Relaxed structures from a DFT study of an N dangling bond (backed by two Si) near the interface of nitrided SiO2 on Si(110)

They can include metastable forms and reference structures, such as a clean host or a free molecule. Learned potentials proposed many of the starting structures, and made any amorphous part.

A reaction's end (H4N8O68Si155, charge +1, net moment 1 μB), relaxed in r2SCAN:
235
Lattice="10.8886 0 0 0 11.5491 0 -0.726 -0.4287 31.4864" pbc="T T T"
N 3.794 2.301 0.2
Si 1.323 7.772 0.5
Si 2.281 1.947 0.688
Si 2.548 5.652 0.66
Si 2.808 9.537 0.84
Si 7.726 1.8 0.85
Si 7.97 5.586 0.918
Si 6.648 7.534 0.933
Si 1.241 11.347 0.854
Si 6.533 11.366 0.884
Si 1.024 3.917 0.973
Si 7.954 9.476 1.014
Si 6.532 3.767 1.088
H 2.545 1.659 2.326
Si 10.803 7.641 2.581
Si 9.308 1.796 2.665
Si 3.802 5.738 2.721
Si 9.392 5.735 2.776
Si 5.279 7.559 2.842
Si 5.222 11.4 2.841
Si 10.765 11.462 2.813
Si 10.627 3.741 2.882
Si 5.104 3.786 2.897
Si 3.921 9.483 2.881
Si 9.386 9.532 2.865
Si 3.905 1.787 3.126
Si 7.974 1.821 4.649
Si 1.134 7.608 4.637
Si 6.601 3.761 4.728
Si 2.485 5.685 4.678
Si 7.989 5.69 4.701
Si 6.621 11.452 4.742
Si 1.154 3.737 4.765
Si 6.622 7.597 4.759
Si 2.507 9.505 4.75
Si 7.99 9.517 4.768
Si 1.154 11.442 4.791
Si 2.501 1.804 4.968
Si 9.31 1.825 6.617
Si 3.873 5.674 6.609
Si 10.677 7.595 6.604
Si 10.679 3.743 6.675
Si 5.266 3.759 6.677
Si 9.319 5.671 6.652
Si 5.247 7.59 6.666
Si 3.882 9.518 6.667
Si 9.314 9.518 6.706
Si 5.261 11.432 6.686
Si 10.668 11.439 6.691
Si 3.922 1.825 6.802
Si 2.521 5.667 8.549
Si 1.152 7.594 8.546
Si 1.157 -0.104 8.607
Si 6.606 -0.113 8.623
Si 7.964 1.814 8.566
Si 1.16 3.744 8.588
Si 6.611 3.753 8.598
Si 7.974 5.671 8.595
Si 6.596 7.59 8.599
Si 2.518 9.514 8.587
Si 7.964 9.506 8.633
Si 2.524 1.815 8.682
Si -0.197 -0.116 10.533
Si 9.329 1.814 10.495
Si -0.195 3.735 10.508
Si 5.242 3.741 10.513
Si 3.871 5.668 10.483
Si 9.332 5.67 10.527
Si -0.189 7.589 10.505
Si 5.235 7.588 10.515
Si 3.87 9.516 10.519
Si 5.243 -0.12 10.56
Si 3.886 1.815 10.592
Si 9.328 9.514 10.555
Si 7.96 1.798 12.418
Si 1.161 3.731 12.428
Si 6.607 3.733 12.42
Si 2.521 5.662 12.414
Si 1.158 7.594 12.445
Si 6.599 7.598 12.435
Si 1.159 -0.111 12.46
Si 6.602 -0.115 12.495
Si 2.53 1.797 12.516
Si 7.96 5.667 12.453
Si 2.529 9.514 12.454
Si 7.972 9.507 12.491
Si -0.265 3.717 14.294
Si 5.23 3.708 14.321
Si 3.918 5.662 14.308
Si -0.21 -0.12 14.374
Si 9.288 1.783 14.354
Si 9.31 5.67 14.391
Si -0.201 7.587 14.388
Si 5.263 7.604 14.365
Si 3.913 9.543 14.366
Si 9.329 9.519 14.426
Si 5.298 -0.121 14.479
Si 3.881 1.782 14.457
Si 1.109 3.735 16.156
Si 6.587 3.696 16.212
Si 2.499 5.617 16.159
Si 1.274 7.611 16.226
Si 6.682 7.635 16.249
Si 1.072 -0.133 16.341
Si 2.42 1.805 16.331
Si 7.956 1.788 16.306
Si 7.919 5.638 16.307
Si 2.547 9.567 16.265
Si 8.082 9.511 16.436
Si 6.615 -0.163 16.486
Si 3.921 5.639 17.98
Si 5.22 7.566 18.032
Si 5.239 3.716 18.105
Si -0.16 3.769 18.093
Si 9.427 5.705 18.091
Si 9.319 1.872 18.212
Si 0.011 7.496 18.162
Si -0.261 -0.074 18.332
Si 3.736 1.794 18.262
Si 3.781 9.389 18.259
Si 5.089 -0.1 18.365
Si 9.479 9.373 18.403
O 0.949 3.964 19.307
O 6.334 4.026 19.327
H 8.447 1.939 19.418
O 3.196 5.809 19.444
O 5.913 7.486 19.513
O 2.748 8.894 19.456
O 0.724 0.226 19.61
O 9.051 5.939 19.701
N 0.65 7.085 19.773
O 8.62 9.017 19.766
O 5.629 0.409 19.886
N 3.158 1.411 19.911
Si 1.658 1.037 20.647
Si 1.847 8.064 20.554
Si 10.272 6.332 20.745
Si 4.614 1.289 20.858
Si 1.037 3.903 20.938
Si 5.998 4.043 20.928
Si 3.436 5.67 21.048
O 4.948 2.847 21.119
Si 5.9 7.138 21.092
O 0.884 2.327 21.282
N 5.179 5.545 21.343
Si 8.534 8.455 21.299
O 1.101 9.235 21.397
O 2.5 4.41 21.458
O 7.419 7.309 21.534
N -0.247 4.867 21.586
O 7.33 3.561 21.724
N 2.816 7.153 21.702
O 9.832 7.567 21.71
O 2.018 0.095 21.893
O 5.133 8.292 21.937
O 8.272 9.762 22.184
O 4.66 0.655 22.33
O 8.221 0.899 22.343
Si 1.7 10.212 22.534
Si 7.795 2.419 22.813
Si 3.787 8.104 22.82
O 3.055 9.518 23.09
Si 8.022 11.02 23.149
Si 9.998 4.494 23.163
O 9.175 3.087 23.371
O 8.974 5.648 23.641
Si 5.494 0.758 23.721
O 0.64 10.438 23.692
O 6.464 2.106 23.75
O 6.514 11.041 23.756
O 0.486 4.466 24.028
O 4.196 7.502 24.268
O 9.035 10.844 24.384
O 6.73 6.814 24.517
O 4.387 0.68 24.908
Si -0.353 10.622 24.925
Si 8.153 6.153 24.952
Si 5.318 6.935 25.303
Si 0.925 5.181 25.404
O 0.786 6.816 25.36
O 9.041 7.309 25.649
O 4.836 5.47 25.74
O 0.026 0.411 25.756
O 2.384 4.627 25.829
H 7.89 5.032 25.861
O -0.202 9.301 25.856
Si -0.367 7.712 26.129
Si 4.082 -0.09 26.307
O 4.877 10.073 26.26
O -0.249 4.746 26.432
Si 3.807 4.642 26.637
O 5.54 7.72 26.714
O 2.548 11.074 26.718
O 4.561 3.224 26.871
Si -0.471 0.808 27.244
O 8.933 0.156 27.375
Si 5.562 9.177 27.407
O 4.687 0.756 27.536
O -0.498 2.389 27.497
O 7.066 9.733 27.627
O -0.254 7.41 27.717
Si -0.244 3.948 27.818
Si 4.775 2.239 28.146
O 3.54 5.281 28.104
Si 1.852 10.749 28.166
O 0.559 0.152 28.316
Si 8.169 10.658 28.338
O 1.444 9.199 28.415
O 1.183 4.183 28.523
O 9.487 4.581 28.76
O 4.746 9.219 28.832
Si 0.691 7.857 28.945
O 6.175 2.239 28.966
O 9.284 9.663 28.963
Si 2.293 5.196 29.139
O 3.598 2.639 29.166
O 1.772 6.714 29.263
O 2.91 11.065 29.356
O 7.494 -0.006 29.512
O 8.563 2.451 29.831
Si 7.247 1.53 29.972
Si 3.967 10.031 30.019
Si 9.019 3.961 30.171
N -0.146 7.985 30.47
Si 9.617 9.286 30.492
Si 3.546 3.121 30.721
N 2.654 4.639 30.716
O 7.949 4.917 30.916
O 5.007 10.86 30.933
O 3.132 9.062 31.038
O 5.05 3.59 31.144
O -0.602 3.797 31.135
H 5.068 7.131 31.2
O 8.232 8.895 31.207
O -0.625 10.612 31.187

A reaction's end (H4N8O68Si155, charge +1, net moment 1 μB), relaxed in r2SCAN:
235
Lattice="10.8886 0 0 0 11.5491 0 -0.726 -0.4287 31.4864" pbc="T T T"
N 3.591 2.346 0.003
Si 1.324 7.743 0.501
Si 2.608 5.656 0.637
Si 7.736 1.784 0.839
Si 7.97 5.55 0.936
Si 6.667 7.509 0.918
Si 2.839 9.469 0.857
Si 1.272 11.252 0.928
Si 6.546 11.344 0.907
Si 2.641 1.612 1.049
Si 7.965 9.459 1.018
Si 6.516 3.735 1.092
Si 0.967 4.066 1.086
H 1.338 2.555 1.344
Si 10.798 7.636 2.592
Si 9.317 1.795 2.658
Si 3.837 5.689 2.723
Si 9.324 5.779 2.832
Si 5.306 7.519 2.843
Si 10.758 11.44 2.837
Si 5.108 3.708 2.916
Si 3.965 9.452 2.889
Si 9.375 9.519 2.881
Si 5.261 11.38 2.886
Si 3.85 1.715 3.033
Si 10.541 3.804 2.954
Si 1.143 7.591 4.64
Si 7.988 1.806 4.653
Si 6.606 3.742 4.731
Si 2.494 5.669 4.67
Si 2.52 9.486 4.742
Si 1.149 3.731 4.769
Si 7.96 5.688 4.758
Si 6.61 7.588 4.786
Si 8.002 9.489 4.795
Si 1.15 11.414 4.802
Si 6.654 11.423 4.764
Si 2.482 1.781 4.894
Si 9.321 1.81 6.62
Si 3.874 5.658 6.608
Si 10.691 7.575 6.614
Si 5.261 3.736 6.671
Si 10.687 3.728 6.688
Si 9.326 5.657 6.674
Si 5.232 7.584 6.68
Si 3.877 9.513 6.671
Si 9.326 9.493 6.724
Si 5.26 11.426 6.683
Si 10.672 11.418 6.704
Si 3.899 1.812 6.75
Si 1.158 -0.113 8.616
Si 7.965 1.801 8.565
Si 1.166 3.73 8.596
Si 6.606 3.737 8.594
Si 2.526 5.652 8.551
Si 7.97 5.657 8.605
Si 1.161 7.58 8.554
Si 6.594 7.578 8.604
Si 2.518 9.506 8.592
Si 7.96 9.494 8.637
Si 6.602 11.428 8.622
Si 2.531 1.801 8.66
Si -0.199 -0.124 10.537
Si 9.327 1.805 10.496
Si -0.195 3.725 10.511
Si 5.244 3.729 10.512
Si 3.874 5.657 10.486
Si 9.33 5.66 10.533
Si -0.191 7.579 10.506
Si 5.235 7.577 10.519
Si 3.872 9.507 10.521
Si 5.244 -0.129 10.561
Si 3.886 1.805 10.579
Si 9.326 9.505 10.558
Si 7.96 1.79 12.42
Si 1.16 3.723 12.43
Si 6.607 3.725 12.421
Si 2.52 5.654 12.414
Si 1.156 7.587 12.446
Si 6.599 7.591 12.437
Si 1.158 -0.117 12.462
Si 6.602 -0.121 12.496
Si 2.53 1.79 12.507
Si 7.96 5.659 12.458
Si 2.528 9.507 12.454
Si 7.972 9.5 12.493
Si -0.266 3.712 14.296
Si 5.228 3.704 14.321
Si 3.916 5.658 14.308
Si -0.21 -0.125 14.375
Si 9.287 1.778 14.356
Si 9.309 5.665 14.395
Si -0.201 7.582 14.389
Si 5.261 7.599 14.364
Si 3.911 9.539 14.366
Si 9.329 9.515 14.428
Si 5.296 -0.126 14.478
Si 3.879 1.778 14.451
Si 1.107 3.733 16.157
Si 6.585 3.695 16.211
Si 2.498 5.614 16.159
Si 1.273 7.609 16.226
Si 6.681 7.633 16.245
Si 1.072 -0.135 16.342
Si 2.418 1.803 16.326
Si 7.954 1.787 16.306
Si 7.917 5.636 16.309
Si 2.547 9.564 16.265
Si 8.08 9.51 16.436
Si 6.614 -0.164 16.484
Si 3.919 5.641 17.98
Si 5.221 7.566 18.029
Si 5.237 3.717 18.104
Si -0.162 3.771 18.094
Si 9.425 5.706 18.093
Si 9.317 1.873 18.213
Si 0.009 7.497 18.162
Si -0.262 -0.072 18.331
Si 3.735 1.795 18.257
Si 3.783 9.389 18.258
Si 5.088 -0.098 18.361
Si 9.478 9.374 18.402
O 0.948 3.973 19.307
O 6.331 4.029 19.326
H 8.445 1.936 19.419
O 3.196 5.815 19.444
O 5.927 7.478 19.503
O 2.746 8.897 19.453
O 0.722 0.231 19.607
O 9.05 5.94 19.704
N 0.648 7.088 19.773
O 8.621 9.02 19.766
O 5.629 0.416 19.879
N 3.157 1.415 19.906
Si 1.656 1.045 20.643
Si 1.844 8.07 20.552
Si 10.271 6.335 20.746
Si 4.613 1.294 20.853
Si 1.037 3.911 20.938
Si 5.995 4.048 20.927
Si 3.436 5.678 21.049
O 4.944 2.853 21.119
Si 5.904 7.143 21.085
O 0.882 2.335 21.278
N 5.179 5.552 21.343
Si 8.537 8.46 21.3
O 1.097 9.244 21.39
O 2.5 4.418 21.459
O 7.419 7.317 21.536
N -0.245 4.872 21.59
O 7.328 3.565 21.722
N 2.815 7.162 21.701
O 9.833 7.57 21.711
O 2.009 0.107 21.893
O 5.131 8.305 21.913
O 8.285 9.768 22.185
O 4.662 0.654 22.322
O 8.227 0.905 22.34
Si 1.696 10.222 22.527
Si 7.795 2.423 22.811
Si 3.79 8.124 22.805
O 3.058 9.537 23.071
Si 8.028 11.026 23.148
Si 9.995 4.5 23.165
O 9.172 3.094 23.372
O 8.97 5.656 23.635
Si 5.496 0.755 23.712
O 6.464 2.105 23.745
O 0.637 10.438 23.689
O 6.518 11.04 23.746
O 0.477 4.475 24.039
O 4.207 7.546 24.259
O 9.037 10.856 24.388
O 6.741 6.852 24.5
O 4.388 0.669 24.895
Si 8.153 6.173 24.942
Si -0.35 10.631 24.925
Si 5.328 6.964 25.285
Si 0.928 5.191 25.41
O 0.791 6.826 25.369
O 9.047 7.321 25.642
O 4.841 5.492 25.686
O 0.034 0.419 25.755
O 2.393 4.637 25.816
H 7.877 5.057 25.854
O -0.199 9.312 25.859
Si -0.365 7.724 26.131
Si 4.096 -0.088 26.303
O 4.908 10.085 26.28
O -0.239 4.761 26.452
Si 3.829 4.664 26.601
O 5.548 7.722 26.711
O 2.565 11.069 26.712
O 4.609 3.256 26.819
Si -0.451 0.812 27.247
O 8.952 0.162 27.388
Si 5.591 9.174 27.416
O 4.698 0.784 27.513
O -0.471 2.395 27.496
O 7.106 9.706 27.622
O -0.267 7.426 27.721
Si -0.197 3.945 27.829
Si 4.808 2.273 28.098
O 3.577 5.322 28.064
Si 1.871 10.752 28.163
O 0.582 0.158 28.312
Si 8.187 10.655 28.341
O 1.447 9.206 28.408
O 1.247 4.184 28.491
O 9.578 4.564 28.834
O 6.196 2.253 28.941
Si 0.694 7.868 28.938
O 4.791 9.213 28.852
O 9.312 9.687 28.988
O 3.629 2.711 29.091
Si 2.332 5.225 29.1
O 1.785 6.729 29.231
O 2.941 11.049 29.344
O 7.466 -0.02 29.496
O 8.577 2.415 29.795
Si 7.245 1.521 29.952
Si 3.981 10.014 30.028
Si 9.091 3.881 30.206
N -0.125 7.984 30.475
Si 9.653 9.301 30.512
Si 3.52 3.136 30.653
N 2.69 4.683 30.684
O 8.073 4.85 31.003
O 3.132 9.035 31.029
O 4.986 10.853 30.973
O 5.026 3.527 31.15
O -0.524 3.578 31.155
H 5.061 7.117 31.202
O 8.272 8.909 31.232
O -0.563 10.615 31.207

A reaction's end (H4N8O68Si155, charge +1, net moment 1 μB), relaxed in r2SCAN:
235
Lattice="10.8886 0 0 0 11.5491 0 -0.726 -0.4287 31.4864" pbc="T T T"
Si 1.327 7.773 0.519
Si 2.544 5.646 0.67
Si 7.753 1.773 0.857
Si 7.96 5.517 0.923
Si 6.667 7.494 0.91
Si 2.812 9.534 0.869
Si 6.541 11.342 0.912
Si 7.958 9.451 1.013
Si 1.246 11.347 0.963
Si 2.347 1.889 1.057
Si 1.081 3.867 1.073
Si 6.506 3.7 1.15
Si 10.782 7.615 2.586
Si 9.32 1.78 2.686
Si 3.831 5.714 2.722
Si 9.35 5.718 2.802
Si 5.301 7.54 2.835
Si 3.787 1.776 2.933
Si 10.605 3.752 2.917
Si 3.959 9.479 2.886
Si 9.356 9.496 2.886
Si 5.219 11.429 2.859
Si 10.73 11.414 2.863
Si 5.103 3.737 2.968
Si 1.134 7.592 4.635
Si 7.978 1.806 4.663
Si 2.489 5.671 4.671
Si 7.977 5.681 4.734
Si 2.513 9.489 4.74
Si 6.621 11.441 4.745
Si 1.145 3.731 4.776
Si 6.61 3.747 4.764
Si 6.611 7.582 4.774
Si 7.975 9.498 4.788
Si 1.149 11.422 4.807
Si 2.489 1.793 4.857
Si 9.316 1.814 6.626
Si 3.866 5.662 6.61
Si 10.681 7.584 6.607
Si 3.894 1.812 6.729
Si 5.253 3.74 6.686
Si 10.681 3.734 6.689
Si 9.322 5.663 6.668
Si 5.233 7.579 6.673
Si 3.874 9.51 6.666
Si 9.313 9.506 6.714
Si 5.251 11.426 6.678
Si 10.67 11.424 6.707
Si 1.155 -0.111 8.617
Si 6.596 -0.117 8.617
Si 2.526 1.805 8.644
Si 7.961 1.805 8.568
Si 1.159 3.734 8.596
Si 6.602 3.742 8.603
Si 2.518 5.657 8.551
Si 7.967 5.661 8.601
Si 1.151 7.588 8.551
Si 6.591 7.583 8.6
Si 2.516 9.507 8.589
Si 7.957 9.499 8.633
Si -0.201 -0.12 10.538
Si 9.324 1.809 10.498
Si -0.198 3.729 10.511
Si 5.238 3.734 10.516
Si 3.868 5.663 10.485
Si 9.327 5.664 10.531
Si -0.196 7.584 10.505
Si 5.232 7.582 10.517
Si 3.868 9.511 10.52
Si 5.24 -0.125 10.556
Si 3.881 1.81 10.568
Si 9.321 9.511 10.556
Si 7.956 1.795 12.421
Si 1.157 3.728 12.43
Si 6.603 3.73 12.423
Si 2.517 5.659 12.414
Si 1.153 7.592 12.445
Si 6.596 7.595 12.435
Si 1.156 -0.113 12.463
Si 6.597 -0.116 12.493
Si 2.528 1.794 12.5
Si 7.957 5.664 12.457
Si 2.525 9.511 12.453
Si 7.968 9.505 12.491
Si -0.268 3.716 14.296
Si 5.226 3.708 14.321
Si 3.913 5.662 14.308
Si -0.212 -0.12 14.376
Si 3.877 1.781 14.447
Si 9.284 1.782 14.357
Si 9.307 5.669 14.394
Si -0.205 7.587 14.388
Si 5.258 7.603 14.362
Si 3.909 9.542 14.365
Si 9.326 9.519 14.426
Si 5.293 -0.122 14.476
Si 1.106 3.736 16.157
Si 6.583 3.698 16.211
Si 2.495 5.618 16.158
Si 1.271 7.612 16.224
Si 6.681 7.636 16.242
Si 1.071 -0.132 16.341
Si 2.417 1.807 16.323
Si 7.952 1.791 16.306
Si 7.915 5.64 16.309
Si 2.546 9.568 16.265
Si 8.078 9.514 16.434
Si 6.612 -0.161 16.483
Si 3.919 5.643 17.978
Si 5.221 7.568 18.026
Si 5.233 3.72 18.102
Si -0.163 3.774 18.093
Si 9.424 5.708 18.093
Si 9.317 1.876 18.212
Si 0.007 7.5 18.16
Si -0.263 -0.069 18.33
Si 3.735 1.796 18.255
Si 3.785 9.39 18.257
Si 5.086 -0.095 18.36
Si 9.478 9.377 18.4
O 0.947 3.977 19.308
O 6.331 4.03 19.323
H 8.445 1.939 19.419
O 3.198 5.821 19.444
O 5.933 7.477 19.499
O 2.749 8.9 19.453
O 0.721 0.235 19.608
O 9.052 5.941 19.706
N 0.65 7.09 19.772
O 8.62 9.023 19.765
O 5.628 0.417 19.88
N 3.156 1.42 19.907
Si 1.846 8.072 20.549
Si 1.655 1.049 20.643
Si 10.274 6.339 20.746
Si 4.613 1.298 20.851
Si 1.04 3.914 20.937
Si 5.999 4.05 20.924
Si 3.438 5.681 21.047
O 4.95 2.854 21.12
Si 5.907 7.144 21.08
O 0.883 2.339 21.279
N 5.183 5.554 21.342
Si 8.539 8.462 21.297
O 1.099 9.246 21.388
O 2.503 4.42 21.458
O 7.421 7.321 21.537
N -0.239 4.878 21.594
O 7.334 3.57 21.718
N 2.817 7.165 21.701
O 9.835 7.573 21.711
O 2.006 0.112 21.895
O 5.134 8.308 21.907
O 8.291 9.771 22.183
O 4.661 0.659 22.322
O 8.236 0.91 22.339
Si 1.698 10.224 22.524
Si 7.803 2.429 22.806
Si 3.794 8.129 22.8
O 3.063 9.542 23.067
Si 8.035 11.03 23.144
Si 10.002 4.506 23.168
O 9.177 3.1 23.372
O 8.977 5.662 23.641
Si 5.504 0.762 23.705
O 6.471 2.111 23.741
O 0.642 10.429 23.69
O 6.524 11.046 23.741
O 0.481 4.478 24.048
O 4.213 7.557 24.257
O 9.04 10.857 24.387
O 6.743 6.851 24.508
O 4.404 0.679 24.898
Si 8.156 6.172 24.948
Si -0.348 10.625 24.923
Si 5.328 6.972 25.286
Si 0.926 5.191 25.422
O 0.793 6.826 25.384
O 4.828 5.508 25.697
O 9.047 7.317 25.657
O 0.042 0.41 25.756
O 2.39 4.636 25.837
H 7.877 5.051 25.854
O -0.199 9.311 25.864
Si -0.365 7.724 26.144
Si 4.125 -0.077 26.304
O 4.934 10.095 26.286
O -0.245 4.763 26.462
Si 3.828 4.675 26.618
O 5.549 7.726 26.715
O 2.593 11.076 26.715
O 4.634 3.277 26.827
Si -0.447 0.808 27.245
O 8.955 0.165 27.39
Si 5.605 9.175 27.421
O 4.735 0.796 27.513
O -0.46 2.389 27.489
O 7.122 9.693 27.637
O -0.264 7.437 27.736
Si -0.2 3.94 27.834
Si 4.844 2.286 28.093
O 3.574 5.314 28.091
Si 1.879 10.741 28.147
O 0.596 0.152 28.307
Si 8.191 10.661 28.349
O 1.477 9.196 28.403
O 1.251 4.173 28.486
O 9.584 4.546 28.85
O 4.791 9.215 28.853
O 6.204 2.287 28.974
Si 0.696 7.874 28.954
O 9.329 9.716 29.002
O 3.634 2.691 29.07
Si 2.316 5.219 29.117
O 1.775 6.722 29.254
O 2.947 11.054 29.343
O 7.441 -0.015 29.486
O 8.608 2.382 29.793
Si 7.259 1.523 29.968
Si 3.987 10.004 30.036
Si 9.12 3.849 30.229
H 2.717 0.974 30.516
N -0.117 8.017 30.486
Si 9.661 9.333 30.531
Si 3.434 3.099 30.619
N 2.646 4.644 30.703
O 8.054 4.797 30.992
O 3.117 9.055 31.037
O 4.971 10.88 30.971
N 2.636 1.727 31.194
O -0.504 3.555 31.169
H 5.061 7.098 31.193
O 8.272 8.929 31.23
O -0.576 10.653 31.231
O 4.883 3.354 31.271

A reaction's end (H4N8O68Si155, charge +1, net moment 1 μB), relaxed in r2SCAN:
235
Lattice="10.8886 0 0 0 11.5491 0 -0.726 -0.4287 31.4864" pbc="T T T"
N 3.977 2.385 0.153
H 1.714 1.001 0.549
Si 1.316 7.759 0.493
Si 2.576 5.684 0.639
Si 7.718 1.795 0.824
Si 2.836 9.491 0.841
Si 6.672 7.472 0.942
Si 6.541 11.349 0.883
Si 1.1 3.93 1.044
Si 8.04 5.545 0.973
Si 7.935 9.436 1.001
Si 1.139 11.15 0.954
Si 2.712 2.247 1.147
Si 6.542 3.772 1.079
Si 9.302 1.815 2.649
Si 10.814 7.636 2.594
Si 3.824 5.694 2.724
Si 9.405 5.74 2.844
Si 5.295 7.515 2.848
Si 5.132 3.728 2.917
Si 10.638 3.754 2.901
Si 3.96 9.46 2.879
Si 9.369 9.509 2.859
Si 5.246 11.393 2.853
Si 10.714 11.459 2.884
Si 3.854 1.736 3.081
Si 7.984 1.82 4.649
Si 1.153 7.599 4.644
Si 6.619 3.766 4.737
Si 2.495 5.669 4.675
Si 7.999 5.69 4.749
Si 2.525 9.495 4.743
Si 6.642 11.438 4.742
Si 1.155 3.729 4.782
Si 6.623 7.584 4.776
Si 7.994 9.498 4.776
Si 1.156 11.423 4.818
Si 2.49 1.791 4.933
Si 9.318 1.817 6.619
Si 3.877 5.663 6.611
Si 10.693 7.587 6.613
Si 5.268 3.746 6.674
Si 10.684 3.735 6.691
Si 9.332 5.668 6.684
Si 5.244 7.583 6.675
Si 3.89 9.517 6.667
Si 9.32 9.503 6.713
Si 5.27 11.43 6.679
Si 10.669 11.425 6.71
Si 3.914 1.815 6.774
Si 1.161 -0.108 8.618
Si 6.607 -0.116 8.622
Si 7.966 1.808 8.566
Si 1.166 3.736 8.598
Si 6.609 3.746 8.599
Si 2.526 5.659 8.551
Si 7.973 5.665 8.611
Si 1.163 7.591 8.554
Si 6.595 7.584 8.606
Si 2.525 9.512 8.588
Si 7.963 9.499 8.634
Si 2.534 1.808 8.671
Si -0.197 -0.119 10.538
Si 9.329 1.811 10.498
Si -0.194 3.732 10.513
Si 5.243 3.736 10.515
Si 3.872 5.664 10.488
Si 9.332 5.667 10.538
Si -0.189 7.586 10.507
Si 5.235 7.584 10.521
Si 3.873 9.514 10.522
Si 5.245 -0.123 10.56
Si 3.887 1.812 10.589
Si 9.327 9.511 10.556
Si 7.959 1.797 12.42
Si 1.159 3.73 12.433
Si 6.606 3.733 12.424
Si 2.519 5.661 12.415
Si 1.156 7.594 12.448
Si 6.598 7.597 12.439
Si 1.158 -0.111 12.465
Si 6.601 -0.115 12.496
Si 2.53 1.796 12.512
Si 7.959 5.666 12.461
Si 2.527 9.514 12.454
Si 7.971 9.506 12.492
Si -0.268 3.718 14.297
Si 5.226 3.71 14.322
Si 3.914 5.664 14.31
Si -0.213 -0.119 14.376
Si 9.284 1.784 14.357
Si 9.307 5.671 14.398
Si -0.203 7.588 14.389
Si 5.259 7.605 14.366
Si 3.909 9.544 14.366
Si 9.326 9.52 14.428
Si 5.294 -0.12 14.478
Si 3.878 1.783 14.456
Si 1.104 3.738 16.159
Si 6.582 3.7 16.213
Si 2.494 5.62 16.159
Si 1.269 7.614 16.228
Si 6.678 7.638 16.248
Si 1.068 -0.13 16.343
Si 2.415 1.809 16.327
Si 7.95 1.792 16.306
Si 7.913 5.642 16.311
Si 2.543 9.57 16.265
Si 8.077 9.515 16.436
Si 6.611 -0.16 16.485
Si 3.915 5.645 17.98
Si 5.215 7.571 18.03
Si 5.233 3.722 18.104
Si -0.166 3.775 18.095
Si 9.419 5.709 18.095
Si 9.313 1.878 18.213
Si 0.003 7.5 18.163
Si -0.267 -0.068 18.331
Si 3.731 1.8 18.257
Si 3.777 9.394 18.258
Si 5.083 -0.093 18.361
Si 9.473 9.379 18.403
O 0.942 3.975 19.31
O 6.326 4.034 19.327
H 8.44 1.942 19.419
O 3.19 5.817 19.443
O 5.916 7.486 19.507
O 2.739 8.902 19.452
O 0.717 0.236 19.608
O 9.045 5.942 19.706
N 0.641 7.091 19.774
O 8.616 9.026 19.768
O 5.624 0.42 19.88
N 3.152 1.42 19.905
Si 1.837 8.073 20.55
Si 1.652 1.048 20.643
Si 10.266 6.338 20.749
Si 4.607 1.299 20.852
Si 1.032 3.913 20.94
Si 5.989 4.052 20.928
Si 3.429 5.681 21.047
O 4.939 2.857 21.119
Si 5.896 7.147 21.087
O 0.879 2.337 21.281
N 5.172 5.556 21.343
Si 8.53 8.463 21.301
O 1.09 9.247 21.389
O 2.494 4.421 21.46
O 7.412 7.32 21.535
N -0.25 4.875 21.593
O 7.32 3.57 21.725
N 2.807 7.165 21.698
O 9.826 7.574 21.712
O 2.01 0.108 21.889
O 5.124 8.307 21.919
O 8.273 9.77 22.187
O 4.655 0.658 22.321
O 8.212 0.907 22.339
Si 1.689 10.226 22.526
Si 7.784 2.426 22.812
Si 3.779 8.123 22.806
O 3.047 9.536 23.077
Si 8.015 11.029 23.149
Si 9.987 4.499 23.166
O 9.163 3.093 23.373
O 8.96 5.656 23.631
Si 5.483 0.76 23.713
O 6.452 2.11 23.748
O 0.627 10.451 23.682
O 6.506 11.045 23.751
O 0.463 4.471 24.049
O 4.19 7.534 24.257
O 9.026 10.862 24.387
O 6.729 6.852 24.489
O 4.37 0.677 24.894
Si 8.143 6.18 24.934
Si -0.359 10.639 24.92
Si 5.318 6.958 25.278
Si 0.919 5.196 25.414
O 0.776 6.83 25.358
O 9.033 7.336 25.624
O 4.847 5.484 25.688
O 0.025 0.425 25.753
O 2.39 4.655 25.813
H 7.873 5.07 25.855
O -0.204 9.32 25.852
Si -0.378 7.731 26.118
Si 4.069 -0.088 26.295
O 4.888 10.089 26.261
O -0.234 4.767 26.471
Si 3.824 4.667 26.602
O 5.537 7.726 26.699
O 2.541 11.055 26.707
O 4.582 3.247 26.82
Si -0.464 0.813 27.245
O 8.941 0.159 27.381
Si 5.569 9.18 27.398
O 4.651 0.78 27.517
O -0.475 2.394 27.497
O 7.08 9.72 27.61
O -0.286 7.431 27.707
Si -0.179 3.94 27.841
Si 4.791 2.267 28.099
O 3.586 5.327 28.067
Si 1.852 10.744 28.162
O 0.561 0.148 28.315
Si 8.17 10.654 28.331
O 1.435 9.198 28.418
O 1.28 4.153 28.481
O 4.758 9.218 28.826
O 6.184 2.232 28.925
O 9.629 4.564 28.874
Si 0.677 7.854 28.927
O 9.283 9.665 28.972
O 3.645 2.73 29.124
Si 2.337 5.215 29.101
O 1.764 6.712 29.212
O 2.917 11.06 29.345
O 7.47 -0.022 29.498
O 8.558 2.428 29.768
Si 7.241 1.523 29.943
Si 3.97 10.026 30.01
Si 9.148 3.849 30.236
N -0.157 7.952 30.459
Si 9.566 9.213 30.487
Si 3.643 3.22 30.67
N 2.697 4.699 30.694
O 4.999 10.843 30.942
O 3.122 9.05 31.017
O -0.471 3.433 31.136
O 5.139 3.718 31.109
O 8.172 4.84 31.061
H 5.085 7.061 31.212
O 8.171 8.795 31.163
O -0.721 10.503 31.286
